Relaxed structures from a DFT study of Al(CH3)2Cl adsorbed on Al/Ni-terminated NiAl(110) precovered with 8.5 CO per nm²

They can include metastable forms and reference structures, such as a clean host or a free molecule. Learned potentials proposed many of the starting structures, and made any amorphous part.

A slab (Al33C10ClH6Ni32O8), relaxed in rev-vdW-DF2 with the first 32 atoms held:
90
Lattice="9.9787 0 0 -3.3262 9.408 0 0 0 25" pbc="T T F"
Ni 0 0 6
Al 2.495 0 6
Ni 4.989 0 6
Al 7.484 0 6
Al -0.832 2.352 6
Ni 1.663 2.352 6
Al 4.158 2.352 6
Ni 6.652 2.352 6
Ni -1.663 4.704 6
Al 0.832 4.704 6
Ni 3.326 4.704 6
Al 5.821 4.704 6
Al -2.495 7.056 6
Ni 0 7.056 6
Al 2.495 7.056 6
Ni 4.989 7.056 6
Al 0.832 1.176 8.037
Ni 3.326 1.176 8.037
Al 5.821 1.176 8.037
Ni 8.316 1.176 8.037
Ni 0 3.528 8.037
Al 2.495 3.528 8.037
Ni 4.989 3.528 8.037
Al 7.484 3.528 8.037
Al -0.832 5.88 8.037
Ni 1.663 5.88 8.037
Al 4.158 5.88 8.037
Ni 6.653 5.88 8.037
Ni -1.663 8.232 8.037
Al 0.832 8.232 8.037
Ni 3.326 8.232 8.037
Al 5.821 8.232 8.037
Ni 1.667 2.343 10.029
Ni 4.984 7.063 10.027
Al 7.467 0 10.07
Al 4.16 2.334 10.073
Ni 6.633 2.328 10.088
Al 9.136 2.362 10.066
Ni -1.64 4.734 10.095
Al 0.834 4.712 10.069
Ni 3.331 4.708 10.054
Al 5.839 4.7 10.067
Al -2.484 7.061 10.078
Ni 0.029 7.091 10.089
Al 2.494 7.057 10.083
Al -0.832 9.403 10.095
Ni 1.63 9.369 10.111
Ni 6.65 9.404 10.057
Al 0.787 1.228 12.02
Al 2.496 3.502 12.004
Al 7.483 3.52 12.046
Al 4.234 5.859 12.021
Al 5.799 8.217 12.021
Al 5.787 1.138 12.093
Al -0.781 5.94 12.084
Ni 3.288 1.17 12.212
Ni 8.284 1.184 12.186
Ni 5.011 3.502 12.183
Ni -0.033 3.578 12.202
Ni 1.752 5.836 12.166
Ni 6.726 5.861 12.21
Ni 3.324 8.202 12.204
Ni -1.729 8.296 12.201
Al 0.816 8.211 12.361
C 3.015 1.431 13.946
C 2.153 5.463 13.852
C 3.567 8.062 13.909
C -2.202 8.549 13.896
C 8.304 1.207 13.954
C 5.038 3.535 13.951
C -0.14 3.706 13.967
C 6.891 5.796 13.973
O 2.428 5.215 14.951
O -2.526 8.721 14.993
O 8.328 1.219 15.109
O 2.807 1.62 15.066
O 5.052 3.57 15.105
O -0.203 3.797 15.116
O 6.999 5.767 15.122
Cl 0.575 7.906 15.094
O 3.668 7.969 15.088
H 5.722 1.346 16.161
Al 2.241 8.207 16.579
C 5.738 0.681 17.035
H 6.67 0.881 17.587
H 1.759 5.886 17.591
H 3.498 6.218 17.592
H 4.899 0.985 17.682
C 2.508 6.674 17.75
H 2.454 6.985 18.805

A slab (Al33C10ClH6Ni32O8), relaxed in rev-vdW-DF2 with the first 32 atoms held:
90
Lattice="9.9787 0 0 -3.3262 9.408 0 0 0 25" pbc="T T F"
Ni 0 0 6
Al 2.495 0 6
Ni 4.989 0 6
Al 7.484 0 6
Al -0.832 2.352 6
Ni 1.663 2.352 6
Al 4.158 2.352 6
Ni 6.652 2.352 6
Ni -1.663 4.704 6
Al 0.832 4.704 6
Ni 3.326 4.704 6
Al 5.821 4.704 6
Al -2.495 7.056 6
Ni 0 7.056 6
Al 2.495 7.056 6
Ni 4.989 7.056 6
Al 0.832 1.176 8.037
Ni 3.326 1.176 8.037
Al 5.821 1.176 8.037
Ni 8.316 1.176 8.037
Ni 0 3.528 8.037
Al 2.495 3.528 8.037
Ni 4.989 3.528 8.037
Al 7.484 3.528 8.037
Al -0.832 5.88 8.037
Ni 1.663 5.88 8.037
Al 4.158 5.88 8.037
Ni 6.653 5.88 8.037
Ni -1.663 8.232 8.037
Al 0.832 8.232 8.037
Ni 3.326 8.232 8.037
Al 5.821 8.232 8.037
Ni 4.98 0.003 10.027
Ni -1.653 4.703 10.029
Ni 0.016 0.026 10.087
Al 2.489 0.016 10.07
Ni 6.65 2.346 10.055
Al -0.814 2.356 10.072
Ni 1.688 2.396 10.112
Al 4.157 2.353 10.082
Al 0.836 4.706 10.095
Ni 3.303 4.665 10.09
Al 5.814 4.699 10.069
Al 2.494 7.044 10.078
Ni 4.969 7.025 10.095
Ni 0.003 7.059 10.057
Al 7.47 7.063 10.066
Al 4.167 9.393 10.067
Al 5.866 1.111 12.021
Al 7.509 3.536 12.004
Al -0.896 5.905 12.02
Al 5.828 8.237 12.046
Al 0.838 8.257 12.021
Al 0.856 1.22 12.093
Al 4.117 5.813 12.084
Ni 3.353 1.188 12.203
Ni 8.346 1.165 12.183
Ni 5.06 3.459 12.166
Ni -0.007 3.566 12.211
Ni 1.581 5.921 12.201
Ni 6.594 5.895 12.202
Ni 3.369 8.169 12.21
Ni -1.681 8.259 12.186
Al 2.509 3.549 12.363
C 3.566 1.002 13.908
C 5.544 3.206 13.852
C -0.346 3.737 13.945
C 1.185 6.282 13.896
C 8.323 1.129 13.951
C 6.437 5.953 13.966
C 3.485 8.035 13.973
C -1.696 8.231 13.954
O 5.869 3.03 14.951
O 0.916 6.529 14.994
O 3.687 0.938 15.087
O 8.292 1.104 15.105
O -0.593 3.87 15.066
Cl 2.711 3.872 15.088
O 6.33 5.983 15.116
O 3.549 7.943 15.122
O -1.698 8.202 15.109
H 0.634 1.203 16.154
Al 2.982 2.2 16.575
C 1.263 1.414 17.029
H 1.384 0.47 17.584
H 5.28 1.691 17.584
H 4.999 3.439 17.593
H 0.695 2.106 17.672
C 4.513 2.465 17.748
H 4.204 2.404 18.803

A slab (Al33C10ClH6Ni32O8), relaxed in rev-vdW-DF2 with the first 32 atoms held:
90
Lattice="9.9787 0 0 -3.3262 9.408 0 0 0 25" pbc="T T F"
Ni 0 0 6
Al 2.495 0 6
Ni 4.989 0 6
Al 7.484 0 6
Al -0.832 2.352 6
Ni 1.663 2.352 6
Al 4.158 2.352 6
Ni 6.652 2.352 6
Ni -1.663 4.704 6
Al 0.832 4.704 6
Ni 3.326 4.704 6
Al 5.821 4.704 6
Al -2.495 7.056 6
Ni 0 7.056 6
Al 2.495 7.056 6
Ni 4.989 7.056 6
Al 0.832 1.176 8.037
Ni 3.326 1.176 8.037
Al 5.821 1.176 8.037
Ni 8.316 1.176 8.037
Ni 0 3.528 8.037
Al 2.495 3.528 8.037
Ni 4.989 3.528 8.037
Al 7.484 3.528 8.037
Al -0.832 5.88 8.037
Ni 1.663 5.88 8.037
Al 4.158 5.88 8.037
Ni 6.653 5.88 8.037
Ni -1.663 8.232 8.037
Al 0.832 8.232 8.037
Ni 3.326 8.232 8.037
Al 5.821 8.232 8.037
Ni 1.669 2.348 10.01
Ni 6.655 2.352 10.028
Ni 0.002 7.053 10.027
Ni 0.013 0.022 10.089
Al 2.501 0.002 10.091
Al 7.491 0.002 10.077
Al 4.158 2.345 10.09
Al -0.829 2.362 10.084
Al 0.823 4.698 10.084
Ni 3.31 4.684 10.089
Al 5.81 4.702 10.08
Ni 8.308 4.71 10.08
Al 2.495 7.049 10.077
Al -2.496 7.067 10.08
Ni 4.99 7.056 10.053
Ni 1.669 9.404 10.084
Al 0.866 1.231 12.08
Al 5.857 1.2 12.055
Al 2.454 3.477 12.08
Al 7.435 3.514 12.052
Al -0.834 5.932 12.052
Al 4.16 5.894 12.053
Al 0.821 8.19 12.055
Al 5.808 8.226 12.053
Ni 3.389 1.131 12.228
Ni 8.362 1.169 12.198
Ni 4.933 3.545 12.226
Ni -0.075 3.582 12.232
Ni 1.686 5.838 12.199
Ni 6.653 5.88 12.199
Ni 3.307 8.246 12.198
Ni -1.698 8.28 12.226
C -0.418 3.826 13.931
C 3.669 0.933 13.972
C 8.541 1.055 13.957
C 4.808 3.621 13.995
C 1.858 5.704 13.957
C 6.721 5.832 13.968
C 3.232 8.298 13.969
C -1.814 8.374 13.995
O 3.877 0.785 15.096
O 8.665 0.975 15.102
O 4.732 3.665 15.144
O -0.669 4.004 15.059
O 1.978 5.612 15.1
O 6.769 5.798 15.121
O 3.185 8.332 15.121
O -1.883 8.432 15.144
Cl 1.497 2.467 16.727
H 7.279 3.103 17.141
H -0.47 6.225 17.127
Al -0.202 3.677 17.293
H 8.182 1.663 17.665
H 1.18 5.841 17.669
C 8.12 2.755 17.765
C 0.126 5.545 17.76
H 7.846 2.983 18.807
H -0.189 5.735 18.798

A slab (Al33C10ClH6Ni32O8), relaxed in rev-vdW-DF2 with the first 32 atoms held:
90
Lattice="9.9787 0 0 -3.3262 9.408 0 0 0 25" pbc="T T F"
Ni 0 0 6
Al 2.495 0 6
Ni 4.989 0 6
Al 7.484 0 6
Al -0.832 2.352 6
Ni 1.663 2.352 6
Al 4.158 2.352 6
Ni 6.652 2.352 6
Ni -1.663 4.704 6
Al 0.832 4.704 6
Ni 3.326 4.704 6
Al 5.821 4.704 6
Al -2.495 7.056 6
Ni 0 7.056 6
Al 2.495 7.056 6
Ni 4.989 7.056 6
Al 0.832 1.176 8.037
Ni 3.326 1.176 8.037
Al 5.821 1.176 8.037
Ni 8.316 1.176 8.037
Ni 0 3.528 8.037
Al 2.495 3.528 8.037
Ni 4.989 3.528 8.037
Al 7.484 3.528 8.037
Al -0.832 5.88 8.037
Ni 1.663 5.88 8.037
Al 4.158 5.88 8.037
Ni 6.653 5.88 8.037
Ni -1.663 8.232 8.037
Al 0.832 8.232 8.037
Ni 3.326 8.232 8.037
Al 5.821 8.232 8.037
Ni 0.013 0.021 10.038
Ni 3.331 4.695 10.04
Al -2.491 7.052 10.038
Al 7.479 0.004 10.061
Ni 1.644 2.321 10.101
Al 4.167 2.334 10.06
Ni 6.661 2.36 10.107
Al 9.139 2.368 10.073
Al 0.849 4.7 10.09
Al 5.848 4.701 10.056
Ni 0.009 7.022 10.07
Al 2.501 7.043 10.075
Ni 5.007 7.062 10.062
Al -0.823 9.404 10.056
Ni 1.645 9.361 10.068
Ni -1.6 4.771 10.158
Al 5.78 1.123 12.046
Al 2.562 3.494 12.015
Al 4.186 5.849 12.001
Ni -1.57 8.136 12.015
Al 5.829 8.299 12.024
Al 0.776 1.141 12.119
Al 7.527 3.594 12.072
Ni 6.641 5.954 12.13
Al 0.846 8.17 12.115
Ni 3.333 1.144 12.181
Ni 8.201 1.238 12.161
Ni 0.061 3.521 12.17
Ni 5.069 3.489 12.177
Ni 1.738 5.821 12.199
Ni 3.353 8.204 12.185
Al -0.791 5.89 12.489
C -2.285 8.976 13.493
C 6.176 6.182 13.826
C 3.174 1.416 13.926
C 8.082 1.371 13.927
C 0.314 3.218 13.903
C 5.273 3.43 13.938
C 2.075 5.618 13.931
C 3.468 8.181 13.952
O -2.278 8.833 14.731
Cl -0.977 5.865 14.901
O 5.864 6.336 14.93
O 0.486 3.033 15.03
O 8.014 1.439 15.077
O 3.056 1.641 15.051
O 5.41 3.398 15.084
O 2.314 5.469 15.051
O 3.557 8.167 15.102
H 0.978 8.639 15.454
Al -1.403 7.837 16.101
C 0.422 8.465 16.388
H 0.972 7.685 16.941
H 0.474 9.392 16.979
H 6.283 7.947 17.256
C 7.254 7.483 17.488
H 7.073 6.406 17.625
H -2.383 7.885 18.454

A slab (Al32C8Ni32O8), relaxed in rev-vdW-DF2 with the first 32 atoms held:
80
Lattice="9.9787 0 0 -3.3262 9.408 0 0 0 25" pbc="T T F"
Ni 0 0 6
Al 2.495 0 6
Ni 4.989 0 6
Al 7.484 0 6
Al -0.832 2.352 6
Ni 1.663 2.352 6
Al 4.158 2.352 6
Ni 6.652 2.352 6
Ni -1.663 4.704 6
Al 0.832 4.704 6
Ni 3.326 4.704 6
Al 5.821 4.704 6
Al -2.495 7.056 6
Ni 0 7.056 6
Al 2.495 7.056 6
Ni 4.989 7.056 6
Al 0.832 1.176 8.037
Ni 3.326 1.176 8.037
Al 5.821 1.176 8.037
Ni 8.316 1.176 8.037
Ni 0 3.528 8.037
Al 2.495 3.528 8.037
Ni 4.989 3.528 8.037
Al 7.484 3.528 8.037
Al -0.832 5.88 8.037
Ni 1.663 5.88 8.037
Al 4.158 5.88 8.037
Ni 6.653 5.88 8.037
Ni -1.663 8.232 8.037
Al 0.832 8.232 8.037
Ni 3.326 8.232 8.037
Al 5.821 8.232 8.037
Ni 6.657 2.349 10.037
Ni 1.66 2.355 10.04
Ni 0.003 7.054 10.04
Ni 4.986 7.058 10.038
Al 2.495 0.001 10.084
Ni 4.989 0.003 10.076
Al 7.484 0 10.08
Al -0.831 2.351 10.079
Al 4.158 2.353 10.085
Al 0.831 4.704 10.079
Ni 3.328 4.704 10.075
Al 5.82 4.704 10.085
Ni 8.313 4.704 10.075
Al 2.494 7.057 10.079
Al 7.483 7.055 10.084
Ni -3.325 9.406 10.077
Al 0.848 1.194 12.058
Al 5.835 1.2 12.057
Al 2.48 3.509 12.057
Al 7.468 3.507 12.058
Al -0.819 5.898 12.056
Al 4.171 5.902 12.058
Al 0.817 8.214 12.056
Al 5.807 8.21 12.059
Ni 3.363 1.152 12.221
Ni 8.331 1.165 12.205
Ni -0.014 3.537 12.204
Ni 4.95 3.557 12.224
Ni 1.675 5.872 12.204
Ni 6.688 5.853 12.222
Ni 3.31 8.244 12.206
Ni -1.698 8.256 12.219
C 3.564 1.014 13.976
C 8.325 1.171 13.975
C 0.001 3.527 13.973
C 4.742 3.702 13.977
C 6.881 5.712 13.977
C 1.664 5.878 13.975
C 3.312 8.243 13.976
C -1.866 8.376 13.978
O 3.705 0.919 15.118
O 8.311 1.182 15.129
O 0.019 3.515 15.127
O 4.599 3.803 15.119
O 7.014 5.612 15.12
O 1.647 5.89 15.128
O 3.321 8.236 15.129
O -1.984 8.459 15.124
